Relaxed structures: amorphous SiO2/HfO2 with an oxide layer of 75% Ti and 25% Po

Each slab has the added oxide between SiO2 below and HfO2 above. Learned potentials melted, quenched and relaxed it. DFT then relaxed only its middle, for up to 12 steps.

A slab (Hf24O112Po2Si24Ti6), relaxed in r2SCAN:
168
Lattice="10.5 0 0 0 10.5 0 0 0 29" pbc="T T F"
O 3.506 0.895 5.15
O 6.03 0.002 5.277
O 0.724 1.404 5.301
O 8.492 1.073 5.378
O 3.828 8.836 5.589
Si 4.524 10.298 5.813
Si 2.151 1.126 6.033
Si 7.138 0.727 6.223
Si 9.848 1.529 6.158
O 7.426 4.479 6.207
O 1.508 7.546 6.151
O 4.62 3.964 6.262
O 1.972 4.996 6.359
O 9.909 5.659 6.441
O 9.697 3.078 6.564
Si 2.565 8.672 6.633
O 6.497 2.115 6.794
Si 0.924 6.165 6.825
O 1.912 10.171 6.755
O 2.488 2.455 6.929
Si 6.124 3.7 6.865
Si 3.104 3.962 6.93
Si 8.919 4.444 6.912
O 7.571 10.186 7.407
O 4.598 0.019 7.451
O 9.974 0.565 7.471
O 3.237 8.404 8.108
Si 8.942 10.105 8.289
O 6.092 4.233 8.409
O 3.309 4.565 8.395
O 0.801 6.593 8.394
O 8.658 4.427 8.531
O 9.435 8.549 8.523
Si 4.135 9.627 8.736
Si 10.432 7.569 9.359
Si 7.336 4.173 9.462
O 5.471 9.066 9.48
O 8.724 0.272 9.716
O 3.513 0.02 9.941
O 3.423 2.499 9.9
Si 3.259 4.092 9.915
O 0.923 8.543 10.221
O 7.397 2.775 10.293
O 9.543 6.705 10.42
O 7.064 5.274 10.615
O 1.865 4.446 10.654
O 4.483 4.745 10.688
Si 3.83 1.304 10.886
Si 5.909 8.65 10.986
O 7.538 8.803 11.06
O 5.396 7.153 11.182
Si 8.452 10.132 11.162
Si 5.65 5.598 11.365
O 5.306 1.719 11.5
Si 6.878 2.109 11.695
Si 0.656 8.933 11.784
O 9.867 9.889 11.873
O 7.702 0.756 11.996
Si 9.633 6.426 12.027
O 2.858 1.226 12.187
Si 1.501 4.723 12.213
O 5.304 9.484 12.232
O 10.36 4.98 12.268
O 0.275 7.494 12.501
O 2.369 5.999 12.682
O 1.868 9.26 12.739
O 5.569 5.146 12.894
O 7.312 2.953 13.023
O 8.411 6.697 13.011
O 1.677 3.438 13.174
Ti 2.072 7.54 13.66
Po 9.318 2.765 13.768
Po 3.253 2.197 13.91
Ti 5.188 9.11 14.047
O 3.68 8.105 14.093
O 6.074 7.358 14.216
Si 5.546 5.822 14.363
Ti 8.208 7.932 14.486
O 4.192 0.289 14.587
O 7.05 9.592 14.593
O 9.577 1.087 14.743
O 9.753 8.778 14.667
O 4.067 5.601 14.988
O 1.868 1.629 15.23
O 6.495 4.968 15.307
O 1.643 6.779 15.287
O 9.066 3.822 15.397
Si 2.788 5.82 15.952
O 8.203 7.076 16.05
O 2.116 4.361 16.124
Hf 10.365 10.203 16.05
O 5.054 9.095 16.229
O 1.863 9.407 16.246
Ti 3.491 10.216 16.32
Ti 6.857 10.159 16.401
Hf 7.95 4.996 16.594
O 8.58 10.085 16.838
O 6.29 1.254 16.961
Hf 1.867 2.643 17.113
O 3.567 1.321 17.243
O 3.307 6.68 17.295
O 0.448 1.027 17.525
O 9.515 5.717 17.721
O 10.401 8.422 17.738
O 6.842 3.877 18.009
O 6.772 6.502 18.005
O 6.786 9.018 18.007
O 3.494 3.595 18.135
O 0.27 3.368 18.153
Hf 1.755 8.01 18.18
O 3.506 9.274 18.155
Hf 5.198 2.412 18.282
Hf 8.609 7.589 18.312
Hf 5.106 7.821 18.276
O 1.562 6.184 19.188
O 8.557 0.917 19.401
Hf 10.323 1.759 19.408
O 5.118 0.853 19.52
Hf 10.296 4.934 19.482
O 4.842 6.178 19.536
Hf 3.181 4.927 19.61
Hf 6.676 5.161 19.605
O 1.938 1.024 19.683
Hf 7.04 10.226 19.679
Ti 3.235 10.367 19.793
O 8.541 6.102 19.873
O 5.219 3.633 20.036
O 8.416 8.74 19.989
O 1.965 8.847 19.992
O 5.264 8.776 20.039
O 9.079 3.391 20.061
O 1.621 3.733 20.156
O 3.437 4.801 21.69
O 6.941 4.8 21.686
O 10.452 4.8 21.689
O 3.445 10.049 21.697
O 6.949 10.05 21.699
O 10.45 10.051 21.693
O 3.448 2.273 21.89
O 6.953 2.275 21.887
O 10.451 2.274 21.892
O 3.444 7.525 21.891
O 6.946 7.524 21.882
O 10.445 7.525 21.885
Hf 1.699 3.391 22.178
Hf 5.198 3.39 22.171
Hf 8.702 3.389 22.174
Hf 1.694 8.642 22.178
Hf 5.196 8.642 22.181
Hf 8.697 8.642 22.177
Hf 3.45 0.804 23.281
Hf 6.951 0.807 23.281
Hf 10.451 0.803 23.281
Hf 3.442 6.052 23.275
Hf 6.944 6.054 23.27
Hf 10.445 6.056 23.275
O 5.192 4.761 23.64
O 8.695 4.763 23.641
O 1.701 1.954 23.708
O 5.202 1.954 23.701
O 8.7 1.954 23.708
O 1.695 4.762 23.652
O 1.691 7.204 23.705
O 5.197 7.201 23.703
O 8.692 7.204 23.702
O 1.697 10.011 23.653
O 5.199 10.012 23.654
O 8.704 10.011 23.651

A slab (Hf24O112Po2Si24Ti6), relaxed in r2SCAN:
168
Lattice="10.5 0 0 0 10.5 0 0 0 29" pbc="T T F"
O 3.889 1.062 5.344
O 4.682 3.587 5.26
O 5.248 6.187 5.337
O 7.399 4.626 5.372
O 4.439 8.883 5.434
O 2.062 2.992 5.696
O 0.279 1.008 5.776
Si 5.783 4.693 5.755
O 9.86 3.636 5.948
Si 3.622 2.554 5.983
O 8.658 9.953 6.032
O 9.553 6.292 6.106
Si 5.192 7.603 6.132
Si 4.602 10.347 6.141
O 6.201 0.14 6.309
Si 0.587 2.57 6.268
Si 8.778 4.847 6.272
O 6.732 8.081 6.409
O 0.325 8.695 6.543
Si 10.162 10.208 6.574
Si 7.301 9.563 6.811
Si 10.303 7.266 7.197
O 5.727 4.439 7.347
O 4.367 7.405 7.502
O 3.867 2.398 7.602
O 4.069 10.345 7.686
O 8.222 4.952 7.819
O 1.017 6.368 7.813
O 0.714 2.523 7.884
O 10.142 0.188 8.128
O 9.318 7.638 8.441
O 7.586 9.566 8.414
Si 6.739 4.906 8.505
Si 4.22 1.172 8.628
Si 10.347 1.604 8.895
O 3.224 5.746 9.003
Si 4.479 6.776 8.975
O 6.033 6.228 9.065
O 8.848 2.149 9.195
O 2.787 0.958 9.344
Si 1.686 6.174 9.263
Si 8.479 8.651 9.458
O 6.881 3.836 9.713
O 5.252 1.62 9.789
O 1.021 4.945 10.072
O 1.439 7.554 10.111
Si 8.173 3.071 10.323
O 0.553 1.444 10.371
O 4.334 7.432 10.448
O 7.245 8.314 10.49
O 9.706 9.089 10.484
Si 2.118 1.217 10.752
O 9.225 4.096 10.905
O 9.749 6.602 11.126
Si 0.196 7.939 11.128
Si 10.394 5.123 11.216
O 2.788 2.599 11.39
O 4.821 4.849 11.392
O 7.603 2.294 11.634
Po 4.822 2.783 11.57
O 2.578 10.424 11.64
Si 4.547 6.424 11.763
Si 6.439 8.58 11.872
O 5.236 9.735 11.893
O 5.834 7.17 12.438
O 0.755 8.139 12.629
Si 3.845 10.203 12.649
O 0.532 4.912 12.682
O 3.27 6.452 12.715
O 7.556 9.094 12.923
Si 7.839 2.518 13.253
O 4.024 1.177 13.371
O 6.373 3.05 13.728
O 8.954 3.533 13.748
O 1.054 1.123 13.76
O 8.13 1.054 13.828
O 3.496 9.096 13.781
Hf 2.178 7.481 13.976
O 9.029 6.363 14.117
Si 7.751 10.041 14.201
Ti 10.117 4.902 14.259
Ti 2.461 2.079 14.5
O 3.694 3.479 14.876
O 9.112 9.518 14.936
O 1.021 3.464 15.101
O 0.816 6.291 15.093
Ti 9.856 7.664 15.081
O 6.371 10.102 15.054
O 1.022 8.77 15.211
Hf 0.485 0.145 15.365
Hf 5.526 3.472 15.476
O 3.309 7.142 15.744
Po 4.818 9.137 15.931
O 2.265 1.089 15.952
O 6.272 5.064 16.214
O 9.748 1.567 16.315
O 9.503 4.584 16.432
O 6.117 7.768 16.475
Ti 0.16 3.293 16.642
O 9.246 7.418 16.714
O 5.952 2.011 16.755
Hf 2.684 6.287 17.392
O 0.356 10.117 17.65
O 1.135 4.77 17.78
O 4.216 4.93 17.793
Hf 5.953 6.26 17.773
O 5.011 10.211 17.8
O 7.893 10.352 17.946
Ti 9.543 0.933 18.08
Hf 9.841 6.143 18.066
Ti 6.443 1.185 18.252
O 7.849 5.577 18.303
O 1.194 7.342 18.284
O 4.016 7.489 18.329
O 0.213 2.377 18.465
O 8.147 2.244 18.567
O 6.351 7.858 19.266
Hf 0.775 9.058 19.301
O 5.909 2.6 19.392
O 9.486 7.774 19.418
Hf 4.57 9.08 19.43
O 2.793 2.571 19.472
Hf 4.292 3.826 19.511
Hf 7.713 3.968 19.501
Hf 7.908 9.028 19.501
Hf 1.2 3.712 19.573
O 2.643 9.743 19.804
O 9.703 4.778 19.858
O 6.011 5.1 19.942
O 9.678 10.398 19.925
O 2.655 5.147 19.997
O 6.201 10.39 19.988
O 0.893 3.894 21.599
O 4.392 3.894 21.598
O 7.887 3.896 21.601
O 0.902 9.145 21.595
O 4.404 9.144 21.599
O 7.898 9.146 21.596
O 0.895 1.174 21.789
O 4.396 1.172 21.796
O 7.895 1.176 21.792
O 0.896 6.423 21.793
O 4.399 6.423 21.795
O 7.897 6.424 21.794
Hf 2.646 0.06 22.079
Hf 6.146 0.059 22.082
Hf 9.645 0.061 22.074
Hf 2.646 5.31 22.079
Hf 6.146 5.309 22.083
Hf 9.645 5.31 22.081
Hf 0.893 2.645 23.182
Hf 4.393 2.647 23.184
Hf 7.893 2.646 23.186
Hf 0.899 7.898 23.181
Hf 4.401 7.897 23.185
Hf 7.899 7.897 23.182
O 9.649 9.193 23.548
O 2.64 1.502 23.604
O 6.144 1.499 23.61
O 9.645 1.498 23.606
O 2.641 3.944 23.556
O 6.136 3.942 23.559
O 9.638 3.941 23.555
O 6.15 6.749 23.61
O 2.648 6.753 23.604
O 9.65 6.751 23.609
O 2.651 9.195 23.556
O 6.152 9.193 23.558

A slab (Hf24O112Po2Si24Ti6), relaxed in r2SCAN:
168
Lattice="10.5 0 0 0 10.5 0 0 0 29" pbc="T T F"
O 6.337 0.711 5.527
O 6.951 3.549 5.457
O 4.456 2.57 5.828
O 8.089 6.135 5.783
O 9.718 8.455 5.84
Si 6.037 2.273 5.968
O 7.079 8.586 6.009
O 1.895 8.942 5.991
O 0.237 0.528 6.134
Si 7.242 4.876 6.429
Si 8.378 7.651 6.375
Si 0.393 9.435 6.433
Si 6.135 9.835 6.448
O 2.039 2.406 6.464
O 3.613 6.975 6.519
O 4.548 9.423 6.498
O 5.799 5.492 6.823
Si 3.227 8.515 6.846
Si 0.662 1.818 7.04
O 9.952 2.892 6.955
Si 3.451 2.865 7.083
O 3.433 4.455 7.365
Si 4.321 5.8 7.389
O 6.229 2.314 7.566
O 8.01 4.345 7.774
O 6.647 10.227 7.946
O 8.595 7.397 7.962
O 0.296 9.447 8.046
Si 8.977 3.139 8.238
O 2.76 8.645 8.42
O 3.767 2.085 8.501
Si 6.831 1.205 8.567
O 0.946 1.65 8.651
O 8.358 1.677 8.669
O 4.397 6.359 8.885
Si 1.286 8.733 9.108
O 0.512 7.299 9.284
Si 9.371 7.367 9.359
O 9.855 3.595 9.492
O 5.926 1.29 9.882
Si 4.314 1.546 9.922
Si 0.576 2.63 9.931
O 8.887 6.083 10.186
O 8.969 8.703 10.215
O 3.58 0.155 10.279
O 1.79 3.657 10.252
Si 4.526 6.45 10.511
O 1.439 9.31 10.588
O 5.122 7.849 11.048
O 3.051 5.958 11.106
O 0.034 1.807 11.217
O 4.108 2.46 11.24
O 5.559 5.365 11.201
Si 1.929 4.792 11.419
Si 2.642 10.005 11.426
O 0.533 5.535 11.687
Si 9.436 5.817 11.695
Si 8.869 8.758 11.833
O 8.592 4.59 12.269
O 7.368 9.119 12.316
O 1.892 0.545 12.401
O 9.311 7.305 12.436
O 3.471 9.079 12.418
Ti 5.489 9.218 12.393
O 9.822 10.002 12.358
Si 0.312 0.813 12.46
O 5.458 0.573 12.55
Si 4.92 2.087 12.62
O 6.064 3.261 12.656
Si 5.759 4.848 12.699
O 2.286 3.972 12.767
O 4.479 5.114 13.74
O 6.806 5.472 13.793
O 0.013 1.374 13.966
O 4.032 2.347 13.953
Ti 8.206 3.962 14.017
O 7.928 2.205 14.085
Po 3.151 7.278 14.117
O 5.337 8.778 14.159
Ti 3.067 3.826 14.395
O 9.842 4.362 14.52
Po 8.444 0.281 14.62
O 2.102 5.659 14.754
O 1.771 8.421 14.969
O 9.844 9.308 15.317
O 1.673 3.24 15.648
Hf 5.733 5.401 15.649
O 1.959 0.5 15.83
Ti 0.654 1.586 15.8
O 4.369 7.062 15.758
O 7.378 4.17 15.895
Hf 0.469 5.157 15.892
Si 0.498 8.462 15.989
Ti 5.574 8.704 16.038
O 6.938 10.2 15.981
O 6.827 7.21 16.075
O 4.065 4.224 16.186
O 10.389 6.995 16.332
O 9.249 1.091 16.398
O 9.834 4.182 17.246
O 4.131 9.31 17.151
O 1.099 9.091 17.426
O 3.899 1.735 17.618
Hf 2.73 3.447 17.633
O 1.643 5.162 17.68
O 6.239 5.365 17.733
Hf 2.675 0.113 17.819
O 1.188 1.849 17.779
O 6.902 1.937 17.848
Hf 7.809 0.069 17.933
Hf 7.874 3.827 17.9
O 6.431 8.87 17.884
Hf 7.616 7.134 17.969
O 8.906 8.638 18.231
O 8.696 5.682 18.771
O 9.471 0.396 19.103
O 4.049 3.748 19.14
Hf 0.158 5.126 19.103
Hf 5.312 1.881 19.172
O 4.001 7.108 19.218
Hf 0.122 8.938 19.216
Hf 4.995 8.832 19.286
Ti 0.053 1.893 19.388
O 9.289 3.122 19.354
Hf 5.068 5.456 19.369
O 4.044 0.084 19.456
O 0.788 7.062 19.616
O 1.444 10.485 19.646
O 6.619 0.144 19.664
O 1.351 3.505 19.7
O 6.553 3.648 19.701
O 6.55 7.111 19.723
O 0.159 1.829 21.34
O 5.408 1.83 21.347
O 0.159 5.33 21.341
O 5.408 5.329 21.348
O 0.16 8.829 21.342
O 5.409 8.829 21.347
O 2.686 1.824 21.542
O 7.934 1.825 21.542
O 2.686 5.325 21.541
O 7.935 5.325 21.542
O 2.688 8.825 21.539
O 7.937 8.824 21.543
Hf 1.574 0.074 21.826
Hf 6.823 0.073 21.831
Hf 1.574 3.575 21.825
Hf 6.822 3.575 21.831
Hf 1.574 7.074 21.825
Hf 6.823 7.075 21.831
Hf 4.159 1.823 22.932
Hf 9.411 1.824 22.926
Hf 4.158 5.324 22.931
Hf 9.41 5.324 22.927
Hf 4.159 8.823 22.93
Hf 9.411 8.823 22.929
O 0.206 0.078 23.299
O 5.455 0.076 23.303
O 0.206 3.576 23.297
O 5.455 3.576 23.305
O 0.207 7.077 23.299
O 5.454 7.077 23.305
O 3.014 0.074 23.354
O 8.266 0.074 23.354
O 3.014 3.575 23.353
O 8.266 3.575 23.353
O 3.013 7.074 23.352
O 8.265 7.074 23.355

A slab (Hf24O112Po2Si24Ti6), relaxed in r2SCAN:
168
Lattice="10.5 0 0 0 10.5 0 0 0 29" pbc="T T F"
O 7.549 8.555 5.138
O 9.002 6.321 5.319
O 10.416 8.448 5.274
O 5.518 10.246 5.482
O 6.22 2.295 5.669
Si 8.935 7.883 5.679
O 3.552 1.296 5.779
O 8.865 1.651 5.862
O 2.024 6.709 5.931
O 2.268 9.375 5.891
O 0.997 1.225 6.008
O 8.237 4.099 6.129
O 0.493 4.634 6.077
Si 5.123 1.172 6.159
Si 1.264 8.144 6.178
Si 6.49 9.203 6.216
Si 9.44 5.14 6.347
Si 2.34 0.419 6.413
Si 7.66 2.62 6.381
Si 10.136 1.412 6.832
Si 1.809 5.321 6.798
O 3.163 4.462 7.1
O 5.609 8.139 7.072
O 8.773 8.165 7.287
O 7.305 10.165 7.265
O 9.89 0.076 7.711
O 0.75 8.021 7.727
O 5.156 1.197 7.797
O 9.471 5.821 7.825
O 10.246 2.674 7.861
O 2.434 0.303 8.023
O 7.465 2.416 7.985
Si 8.641 9.618 7.989
O 1.423 5.681 8.351
O 5.323 3.706 8.497
Si 4.047 4.688 8.492
O 4.529 6.225 8.503
Si 0.167 6.698 8.523
Si 5.025 7.752 8.548
Si 6.013 2.256 8.694
O 3.753 8.69 8.964
Si 2.896 9.987 9.34
Si 10.231 2.766 9.51
O 8.248 9.889 9.564
O 6.205 7.738 9.651
O 3.232 4.272 9.814
O 10.2 7.248 9.934
O 1.249 2.467 10.045
O 6.48 1.563 10.065
O 9.211 1.7 10.227
O 9.862 4.225 10.162
O 1.664 9.396 10.215
O 3.737 0.458 10.328
Si 7.885 0.762 10.383
Si 2.318 3.447 10.834
Si 6.499 7.644 11.249
Si 9.672 7.516 11.44
O 8.101 7.777 11.487
O 1.442 4.46 11.737
Si 10.33 4.61 11.709
O 3.238 2.547 11.806
O 5.83 8.992 11.844
Si 1.55 9.267 11.83
O 7.595 0.439 11.949
Si 3.508 0.957 11.864
O 5.922 6.346 12.018
O 10.473 8.815 12.052
O 9.95 6.1 12.191
O 2.086 0.252 12.369
O 2.452 8.226 12.633
O 4.884 0.702 12.696
O 9.595 3.552 12.692
Si 6.245 10.296 12.685
Po 9.92 1.652 13.364
Ti 5.532 6.122 13.858
O 6.834 9.917 14.143
O 4.843 7.701 14.314
O 8.306 1.97 14.448
Ti 2.822 8.113 14.46
O 0.847 2.237 14.556
O 5.095 4.497 14.599
O 2.611 6.35 14.713
O 7.132 6.558 14.677
O 3.358 9.757 15.184
Ti 6.804 8.357 15.253
O 10.148 4.83 15.505
O 1.11 8.203 15.5
Po 8.243 4.331 15.587
O 5.776 1.197 15.922
O 9.914 0.418 16.04
O 8.352 8.962 15.991
Hf 7.696 0.71 16.084
Hf 1.257 6.026 16.157
Ti 4.352 4.319 16.33
Ti 4.237 0.325 16.357
Hf 1.096 1.67 16.498
O 3.091 1.725 16.486
O 2.604 4.482 16.506
O 5.737 9.075 16.49
O 4.909 5.972 16.806
O 8.094 2.65 16.9
Hf 10.356 9.054 16.87
O 9.94 6.958 17.138
O 7.786 5.167 17.371
O 0.54 3.085 17.654
O 1.252 10.449 17.732
O 5.435 3.662 17.823
O 1.961 6.899 17.782
O 7.454 0.144 18.043
O 4.116 10.211 18.189
O 6.947 7.341 18.271
Ti 5.507 5.979 18.54
Hf 5.821 9.089 18.518
Hf 8.771 6.628 18.615
Hf 7.67 3.395 18.835
O 9.496 8.917 18.832
O 4.549 7.595 19.019
Hf 2.429 0.164 19.403
O 9.206 4.755 19.354
O 9.056 2.02 19.505
O 3.984 5.212 19.456
Hf 0.296 3.465 19.569
Hf 2.661 6.83 19.55
O 3.612 1.755 19.707
Hf 4.708 3.263 19.715
Hf 8.556 10.479 19.717
O 6.593 5.003 19.826
O 6.46 2.178 19.95
O 1.378 5.206 20.026
O 2.017 8.775 20.047
O 1.173 1.678 20.064
O 7.004 9.186 20.109
O 5.199 0.049 21.681
O 10.45 0.048 21.673
O 5.194 3.553 21.683
O 10.446 3.556 21.673
O 5.196 7.05 21.683
O 10.447 7.048 21.673
O 2.477 0.045 21.872
O 7.724 0.047 21.874
O 2.474 3.544 21.875
O 7.721 3.548 21.878
O 2.474 7.044 21.877
O 7.723 7.047 21.879
Hf 1.364 1.794 22.157
Hf 6.611 1.797 22.167
Hf 1.361 5.295 22.16
Hf 6.609 5.298 22.168
Hf 1.364 8.793 22.158
Hf 6.612 8.798 22.166
Hf 3.946 0.043 23.265
Hf 9.2 0.046 23.259
Hf 3.945 3.543 23.267
Hf 9.199 3.548 23.261
Hf 3.946 7.043 23.267
Hf 9.2 7.046 23.262
O 5.242 1.797 23.638
O 10.494 1.8 23.627
O 5.24 5.298 23.641
O 10.493 5.3 23.634
O 5.242 8.796 23.638
O 10.494 8.796 23.629
O 2.8 1.792 23.688
O 8.055 1.796 23.688
O 2.799 5.292 23.69
O 8.052 5.297 23.691
O 2.8 8.796 23.689
O 8.054 8.799 23.689

A slab (Hf24O112Po2Si24Ti6), relaxed in r2SCAN:
168
Lattice="10.5 0 0 0 10.5 0 0 0 29" pbc="T T F"
O 5.884 4.93 5.197
O 6.747 2.186 5.283
O 7.482 9.965 5.349
O 4.007 6.961 5.481
O 6.456 7.503 5.495
O 4.28 2.982 5.646
O 2.08 8.963 5.689
O 2.395 1.121 5.765
O 1.711 3.65 5.849
O 1.597 6.34 5.818
Si 5.82 3.424 5.853
Si 5.43 6.338 5.924
Si 7.099 0.85 6.149
Si 2.645 7.499 6.171
O 8.898 7.745 6.207
Si 7.484 8.54 6.161
Si 2.865 2.581 6.286
O 9.919 5.189 6.268
Si 1.023 4.974 6.46
Si 1.762 10.338 6.52
O 0.201 0.15 6.849
O 5.765 0.5 7.049
Si 9.241 6.435 7.098
O 8.332 1.097 7.169
O 6.34 3.605 7.393
O 5.428 6.012 7.539
O 7.07 8.876 7.709
O 7.943 5.783 7.789
O 2.886 7.628 7.775
O 3.097 2.569 7.885
Si 9.657 0.679 7.979
O 2.472 10.2 7.963
O 1.308 4.886 8.062
Si 6.574 5.019 8.176
O 10.321 6.966 8.219
Si 6.027 9.979 8.299
Si 3.154 8.936 8.697
O 10.076 2.051 8.774
O 4.735 9.194 8.827
Si 0.623 5.838 9.162
O 9.242 10.095 9.165
O 6.725 0.251 9.508
Si 3.078 2.481 9.518
O 10.115 4.716 9.816
O 6.399 4.94 9.777
Si 0.031 3.121 9.919
O 4.422 3.307 9.912
O 1.645 3.059 10.063
O 1.753 6.3 10.207
O 2.568 8.721 10.157
Si 7.983 10.015 10.24
O 3.212 1.058 10.357
Si 5.722 3.791 10.727
O 7.38 8.582 10.748
O 6.926 2.71 10.936
O 4.414 6.951 10.893
Si 2.818 7.315 10.938
O 9.646 2.735 11.234
O 8.29 0.503 11.493
Ti 6.167 7.379 11.537
Si 8.223 2.101 11.664
Si 2.924 1.081 11.989
O 7.368 6.093 12.133
O 1.302 1.021 12.201
O 5.296 4.28 12.218
O 10.099 6.928 12.322
O 3.442 2.553 12.4
O 2.269 7.601 12.416
O 10.135 9.513 12.849
O 3.622 0.05 13.038
O 5.644 8.009 13.088
Ti 0.731 8.094 13.241
O 8.231 2.408 13.268
Si 4.536 3.297 13.305
Po 8.908 5.75 13.35
Po 0.24 0.639 13.889
O 5.664 2.213 13.853
Si 7.121 2.539 14.464
O 1.541 9.692 14.507
O 3.871 3.974 14.559
Ti 4.82 7.735 14.732
O 8.136 6.97 14.841
O 3.127 7.382 14.846
Ti 3.133 0.054 14.893
O 2.316 1.668 14.871
O 7.137 4.135 14.874
O 0.268 7.46 14.9
O 1.331 5.167 15.004
O 4.73 9.407 15.527
O 7.57 1.597 15.665
O 9.385 9.811 15.666
Hf 2.263 3.625 15.775
O 5.667 6.537 15.877
O 0.154 3.06 16.128
Ti 7.263 5.489 16.069
Ti 9.413 8.068 16.129
Hf 1.812 6.635 16.246
O 9.081 5.307 16.45
O 3.264 5.229 16.762
O 2.833 10.495 16.861
Hf 7.939 0.139 16.956
Si 10.064 4.158 17.14
O 8.007 8.489 17.333
O 0.286 7.741 17.403
O 6.024 0.14 17.547
O 3.236 7.627 17.61
Hf 4.357 9.356 17.627
O 2.657 2.829 17.699
O 0.895 4.985 17.683
O 6.639 4.962 17.729
Hf 4.679 6.083 17.914
O 0.299 0.792 18.108
O 5.649 7.868 18.321
O 9.214 3.663 18.444
Hf 2.211 1.098 18.532
O 8.151 0.888 18.75
O 4.054 0.264 19.145
Hf 2.143 4.346 19.252
O 3.959 4.976 19.329
O 9.01 6.448 19.341
Hf 7.425 7.863 19.354
Hf 6.028 0.869 19.506
Hf 7.741 4.491 19.487
Hf 0.179 7.631 19.494
Hf 9.895 0.345 19.744
O 9.146 9.036 19.654
O 1.633 2.52 20.015
O 6.725 2.754 19.976
O 1.394 6.117 20.029
O 1.137 9.622 19.961
O 6.649 6.098 20.058
O 6.636 9.619 20.098
O 0.031 0.859 21.677
O 5.282 0.857 21.679
O 0.027 4.347 21.687
O 5.278 4.346 21.681
O 0.029 7.845 21.677
O 5.28 7.847 21.674
O 2.555 0.85 21.868
O 7.805 0.853 21.875
O 2.552 4.346 21.881
O 7.803 4.35 21.884
O 2.551 7.843 21.865
O 7.803 7.851 21.872
Hf 1.436 2.597 22.167
Hf 6.687 2.601 22.169
Hf 1.435 6.094 22.166
Hf 6.688 6.099 22.164
Hf 1.44 9.597 22.154
Hf 6.69 9.601 22.162
Hf 4.021 0.846 23.258
Hf 9.275 0.851 23.262
Hf 4.023 4.344 23.264
Hf 9.271 4.349 23.27
Hf 4.02 7.844 23.254
Hf 9.271 7.85 23.259
O 0.063 2.596 23.641
O 5.311 2.599 23.638
O 0.062 6.101 23.638
O 5.311 6.098 23.63
O 0.063 9.601 23.621
O 5.311 9.598 23.626
O 2.872 2.592 23.693
O 8.124 2.599 23.698
O 2.873 6.099 23.69
O 8.122 6.105 23.692
O 2.873 9.594 23.679
O 8.124 9.6 23.69
